Relaxed structures from a DFT study of these cases:
- Nb in place of one Si atom in the top plane of the Ni/Si-terminated NiSi(111) surface; axes b < a < c
- Nb in place of one Si atom 0.3 Å below the Ni/Si-terminated NiSi(111) surface; axes b < a < c
- Nb in place of one Si atom 2.5 Å below the Ni/Si-terminated NiSi(111) surface; axes b < a < c
- Nb in place of one Si atom 4.9 Å below the Ni/Si-terminated NiSi(111) surface; axes b < a < c

They can include metastable forms, forms that only their symmetry keeps from distorting, and reference structures, such as a clean host or a free molecule. Many lattices were held, and may come from another functional. Learned potentials proposed many of the starting structures, and made any amorphous part.

A slab (1 Nb, 36 Ni and 39 Si atoms), relaxed in rev-vdW-DF2 with the first 26 atoms held:
76
Lattice="10.154 0 0 -0.47 7.5943 0 0 0 24.3" pbc="T T F"
Si 8.977 0.833 5.5
Si 3.665 4.63 5.5
Ni 1.128 0.699 5.714
Ni 5.97 4.496 5.714
Si 5.958 2.223 5.849
Si 0.646 6.02 5.849
Si 3.379 1.497 5.925
Si 8.221 5.294 5.925
Ni 8.209 3.022 6.06
Ni 2.897 6.819 6.06
Si 0.36 2.887 6.274
Si 5.202 6.684 6.274
Ni 7.278 0.711 7.01
Ni 1.966 4.508 7.01
Ni 4.285 3.147 7.279
Ni 9.127 6.944 7.279
Si 1.049 0.97 8.015
Si 5.891 4.768 8.015
Ni 3.354 0.836 8.229
Ni 8.196 4.633 8.229
Si 5.605 1.635 8.44
Si 8.184 2.361 8.365
Si 0.293 5.432 8.44
Si 2.872 6.158 8.365
Ni 0.281 3.159 8.575
Ni 5.123 6.956 8.575
Si 2.583 3.02 8.767
Si 7.43 6.819 8.778
Ni 4.185 4.656 9.54
Ni 9.51 0.85 9.56
Ni 6.508 3.299 9.797
Ni 1.18 7.084 9.819
Si 3.236 1.127 10.535
Si 8.097 4.942 10.52
Ni 5.562 0.991 10.7
Ni 0.252 4.797 10.776
Si 0.243 2.512 10.897
Si 5.061 6.321 10.878
Si 7.815 1.768 10.954
Si 2.491 5.573 10.989
Ni 2.461 3.31 11.08
Ni 7.324 7.1 11.097
Si 4.776 3.177 11.271
Si 9.641 6.974 11.359
Ni 6.374 4.804 12.025
Ni 1.564 1.002 12.097
Ni 8.689 3.454 12.261
Ni 3.383 7.231 12.291
Si 5.512 1.31 12.957
Si 0.127 5.045 13.133
Ni 7.79 1.152 13.286
Ni 2.433 4.963 13.325
Si 2.351 2.739 13.416
Si 7.216 6.479 13.412
Si 10.009 1.942 13.453
Si 4.667 5.693 13.45
Ni 4.661 3.442 13.557
Ni 9.497 7.228 13.657
Si 6.976 3.326 13.76
Si 1.68 7.1 13.92
Ni 3.721 1.195 14.281
Ni 8.494 4.96 14.537
Ni 5.42 7.412 14.737
Ni 0.718 3.532 14.955
Ni 9.648 1.346 15.631
Si 7.296 1.412 15.631
Ni 4.407 5.057 15.67
Si 2.109 5.152 15.844
Si 1.912 1.768 15.945
Si 4.489 2.679 15.929
Ni 6.564 3.626 15.928
Si 8.747 6.779 16.041
Ni 0.806 7.152 16.037
Si 6.547 5.892 16.063
Si 8.827 3.372 16.2
Nb 3.31 7.454 16.254

A slab (1 Nb, 36 Ni and 39 Si atoms), relaxed in rev-vdW-DF2 with the first 26 atoms held:
76
Lattice="10.154 0 0 -0.47 7.5943 0 0 0 24.3" pbc="T T F"
Si 8.977 0.833 5.5
Si 3.665 4.63 5.5
Ni 1.128 0.699 5.714
Ni 5.97 4.496 5.714
Si 5.958 2.223 5.849
Si 0.646 6.02 5.849
Si 3.379 1.497 5.925
Si 8.221 5.294 5.925
Ni 8.209 3.022 6.06
Ni 2.897 6.819 6.06
Si 0.36 2.887 6.274
Si 5.202 6.684 6.274
Ni 7.278 0.711 7.01
Ni 1.966 4.508 7.01
Ni 4.285 3.147 7.279
Ni 9.127 6.944 7.279
Si 1.049 0.97 8.015
Si 5.891 4.768 8.015
Ni 3.354 0.836 8.229
Ni 8.196 4.633 8.229
Si 5.605 1.635 8.44
Si 8.184 2.361 8.365
Si 0.293 5.432 8.44
Si 2.872 6.158 8.365
Ni 0.281 3.159 8.575
Ni 5.123 6.956 8.575
Si 2.584 3.021 8.778
Si 7.423 6.813 8.767
Ni 9.502 0.842 9.542
Ni 4.188 4.65 9.545
Ni 6.503 3.301 9.812
Ni 1.175 7.091 9.809
Si 3.222 1.136 10.528
Si 8.087 4.937 10.525
Ni 5.541 0.991 10.733
Ni 0.253 4.798 10.754
Si 7.798 1.755 10.925
Si 0.206 2.52 10.887
Si 2.503 5.57 10.942
Si 5.054 6.312 10.9
Ni 2.466 3.299 11.105
Ni 7.297 7.096 11.079
Si 4.789 3.179 11.293
Si 9.618 6.979 11.326
Ni 1.507 1.019 12.053
Ni 6.395 4.823 12.087
Ni 8.663 3.414 12.236
Ni 3.338 7.252 12.281
Si 5.407 1.27 13.054
Si 0.108 5.085 13.054
Ni 7.746 1.16 13.24
Ni 2.404 4.956 13.248
Si 2.362 2.68 13.438
Si 7.18 6.539 13.405
Si 9.969 1.939 13.521
Si 4.643 5.757 13.49
Ni 4.605 3.474 13.556
Ni 9.476 7.236 13.64
Si 6.896 3.234 13.775
Si 1.638 7.141 13.823
Ni 8.395 4.893 14.29
Ni 3.734 1.212 14.58
Ni 0.689 3.682 14.863
Ni 5.547 7.44 14.856
Ni 9.913 1.243 15.728
Si 7.563 1.401 15.677
Si 2.231 5.225 15.664
Ni 4.631 5.193 15.733
Si 4.553 2.946 15.917
Si 2.012 2.113 16.006
Ni 6.752 3.665 15.979
Si 6.939 5.993 16.007
Ni 1.47 7.453 16.013
Nb 9.594 5.956 16.06
Si 9.036 3.341 16.291
Si 3.711 7.212 16.263

A slab (1 Nb, 36 Ni and 39 Si atoms), relaxed in rev-vdW-DF2 with the first 26 atoms held:
76
Lattice="10.154 0 0 -0.47 7.5943 0 0 0 24.3" pbc="T T F"
Si 8.977 0.833 5.5
Si 3.665 4.63 5.5
Ni 1.128 0.699 5.714
Ni 5.97 4.496 5.714
Si 5.958 2.223 5.849
Si 0.646 6.02 5.849
Si 3.379 1.497 5.925
Si 8.221 5.294 5.925
Ni 8.209 3.022 6.06
Ni 2.897 6.819 6.06
Si 0.36 2.887 6.274
Si 5.202 6.684 6.274
Ni 7.278 0.711 7.01
Ni 1.966 4.508 7.01
Ni 4.285 3.147 7.279
Ni 9.127 6.944 7.279
Si 1.049 0.97 8.015
Si 5.891 4.768 8.015
Ni 3.354 0.836 8.229
Ni 8.196 4.633 8.229
Si 5.605 1.635 8.44
Si 8.184 2.361 8.365
Si 0.293 5.432 8.44
Si 2.872 6.158 8.365
Ni 0.281 3.159 8.575
Ni 5.123 6.956 8.575
Si 2.592 3.02 8.777
Si 7.426 6.825 8.784
Ni 9.504 0.853 9.548
Ni 4.199 4.675 9.583
Ni 6.471 3.293 9.807
Ni 1.195 7.094 9.785
Si 8.051 4.93 10.524
Si 3.26 1.104 10.555
Ni 0.224 4.776 10.659
Ni 5.573 1.021 10.824
Si 7.829 1.801 10.943
Si 0.249 2.51 10.875
Si 5.057 6.354 10.928
Si 2.482 5.592 10.967
Ni 2.488 3.275 11.061
Ni 7.335 7.11 11.118
Si 9.656 6.967 11.284
Si 4.788 3.197 11.368
Ni 1.535 0.976 12.051
Ni 6.369 4.838 12.06
Ni 8.732 3.481 12.276
Ni 3.349 7.262 12.403
Si 0.199 5.074 12.92
Ni 2.54 4.819 13.12
Ni 7.741 1.178 13.215
Si 5.453 1.294 13.167
Si -0.105 1.983 13.438
Si 2.535 2.504 13.422
Si 7.252 6.473 13.445
Ni 9.437 7.298 13.517
Si 4.704 5.802 13.593
Ni 4.723 3.512 13.672
Si 7.065 3.394 13.835
Nb 1.567 6.834 14.365
Ni 8.759 5.071 14.559
Ni 0.87 3.763 14.741
Ni 3.888 1.214 14.816
Ni 5.717 7.442 14.958
Si 2.899 4.716 15.442
Ni 0.012 1.477 15.631
Si 7.794 1.456 15.593
Ni 5.061 5.14 15.903
Si 5.025 2.843 15.98
Si 9.52 6.886 16.033
Si 2.195 2.351 16.051
Ni 7.106 3.694 16.062
Si 7.209 6.018 16.083
Si 3.662 6.932 16.202
Si 9.31 3.466 16.267
Ni 2.003 0.194 16.564

A slab (1 Nb, 36 Ni and 39 Si atoms), relaxed in rev-vdW-DF2 with the first 26 atoms held:
76
Lattice="10.154 0 0 -0.47 7.5943 0 0 0 24.3" pbc="T T F"
Si 8.977 0.833 5.5
Si 3.665 4.63 5.5
Ni 1.128 0.699 5.714
Ni 5.97 4.496 5.714
Si 5.958 2.223 5.849
Si 0.646 6.02 5.849
Si 3.379 1.497 5.925
Si 8.221 5.294 5.925
Ni 8.209 3.022 6.06
Ni 2.897 6.819 6.06
Si 0.36 2.887 6.274
Si 5.202 6.684 6.274
Ni 7.278 0.711 7.01
Ni 1.966 4.508 7.01
Ni 4.285 3.147 7.279
Ni 9.127 6.944 7.279
Si 1.049 0.97 8.015
Si 5.891 4.768 8.015
Ni 3.354 0.836 8.229
Ni 8.196 4.633 8.229
Si 5.605 1.635 8.44
Si 8.184 2.361 8.365
Si 0.293 5.432 8.44
Si 2.872 6.158 8.365
Ni 0.281 3.159 8.575
Ni 5.123 6.956 8.575
Si 2.588 3.032 8.783
Si 7.428 6.822 8.79
Ni 9.507 0.848 9.548
Ni 4.191 4.672 9.574
Ni 6.481 3.293 9.79
Ni 1.201 7.087 9.794
Si 3.254 1.133 10.539
Si 8.059 4.911 10.533
Ni 5.579 1.01 10.743
Ni 0.24 4.779 10.705
Si 7.828 1.79 10.941
Si 0.231 2.519 10.874
Si 5.042 6.35 10.918
Si 2.481 5.591 11.026
Ni 2.473 3.31 11.097
Ni 7.334 7.096 11.13
Si 4.781 3.184 11.314
Si 9.653 6.942 11.272
Ni 1.521 0.988 12.004
Ni 6.338 4.816 12.043
Ni 8.733 3.456 12.284
Ni 3.34 7.283 12.347
Si 5.504 1.293 13.033
Si 0.152 5.057 13.027
Ni 7.747 1.154 13.221
Ni 2.424 4.9 13.303
Si 2.466 2.565 13.432
Si 7.153 6.445 13.445
Si -0.097 1.934 13.463
Ni 9.331 7.245 13.484
Ni 4.711 3.496 13.599
Si 4.6 5.778 13.598
Si 7.02 3.326 13.787
Nb 1.508 7.151 14.256
Ni 3.907 1.216 14.522
Ni 8.607 4.957 14.525
Ni 0.859 3.589 14.892
Ni 5.625 7.411 14.938
Si 7.676 1.372 15.623
Ni -0.067 1.317 15.652
Si 2.476 5.044 15.742
Ni 4.771 5.146 15.872
Si 9.291 6.725 15.943
Si 4.607 2.894 15.968
Ni 6.835 3.579 16.003
Si 2.244 1.869 16.108
Si 6.991 5.881 16.057
Si 9.105 3.339 16.206
Si 3.617 7.179 16.202
Ni 1.32 7.188 16.639

A slab (1 Nb, 36 Ni and 39 Si atoms), relaxed in rev-vdW-DF2 with the first 26 atoms held:
76
Lattice="10.154 0 0 -0.47 7.5943 0 0 0 24.3" pbc="T T F"
Si 8.977 0.833 5.5
Si 3.665 4.63 5.5
Ni 1.128 0.699 5.714
Ni 5.97 4.496 5.714
Si 5.958 2.223 5.849
Si 0.646 6.02 5.849
Si 3.379 1.497 5.925
Si 8.221 5.294 5.925
Ni 8.209 3.022 6.06
Ni 2.897 6.819 6.06
Si 0.36 2.887 6.274
Si 5.202 6.684 6.274
Ni 7.278 0.711 7.01
Ni 1.966 4.508 7.01
Ni 4.285 3.147 7.279
Ni 9.127 6.944 7.279
Si 1.049 0.97 8.015
Si 5.891 4.768 8.015
Ni 3.354 0.836 8.229
Ni 8.196 4.633 8.229
Si 5.605 1.635 8.44
Si 8.184 2.361 8.365
Si 0.293 5.432 8.44
Si 2.872 6.158 8.365
Ni 0.281 3.159 8.575
Ni 5.123 6.956 8.575
Si 2.575 3.015 8.767
Si 7.426 6.791 8.752
Ni 9.483 0.832 9.46
Ni 4.157 4.626 9.54
Ni 6.521 3.279 9.824
Ni 1.146 7.106 9.829
Si 3.277 1.144 10.491
Si 8.082 4.934 10.53
Ni 5.533 0.991 10.748
Ni 0.21 4.806 10.822
Si 7.842 1.705 10.926
Si 0.255 2.428 10.893
Si 4.954 6.27 10.901
Si 2.44 5.574 10.971
Ni 7.099 7.033 10.998
Ni 2.473 3.314 11.076
Si 4.785 3.154 11.329
Nb 9.45 7.168 11.66
Ni 1.708 1.062 12.055
Ni 6.36 4.763 12.053
Ni 8.734 3.396 12.268
Ni 3.37 7.22 12.301
Si 5.47 1.229 13.089
Ni 7.812 1.025 13.157
Si 0.116 5.03 13.174
Ni 2.452 4.921 13.289
Si 2.439 2.691 13.442
Si 10.029 1.762 13.521
Si 4.68 5.689 13.486
Si 7.222 6.384 13.473
Ni 4.704 3.405 13.637
Si 7.029 3.213 13.749
Si 1.597 7.078 13.774
Ni 9.444 7.096 14.113
Ni 3.694 1.104 14.524
Ni 8.511 4.863 14.656
Ni 0.675 3.502 14.85
Ni 5.522 7.327 14.892
Si 7.534 1.287 15.606
Si 2.146 5.073 15.695
Ni 4.539 5.102 15.723
Ni 9.886 1.332 15.88
Ni 6.598 3.507 15.919
Si 2.018 1.993 16.024
Si 4.381 2.87 15.969
Ni 1.248 7.291 15.995
Si 6.837 5.806 16.092
Si 3.533 7.08 16.196
Si 8.868 3.294 16.285
Si 9.129 6.69 16.372
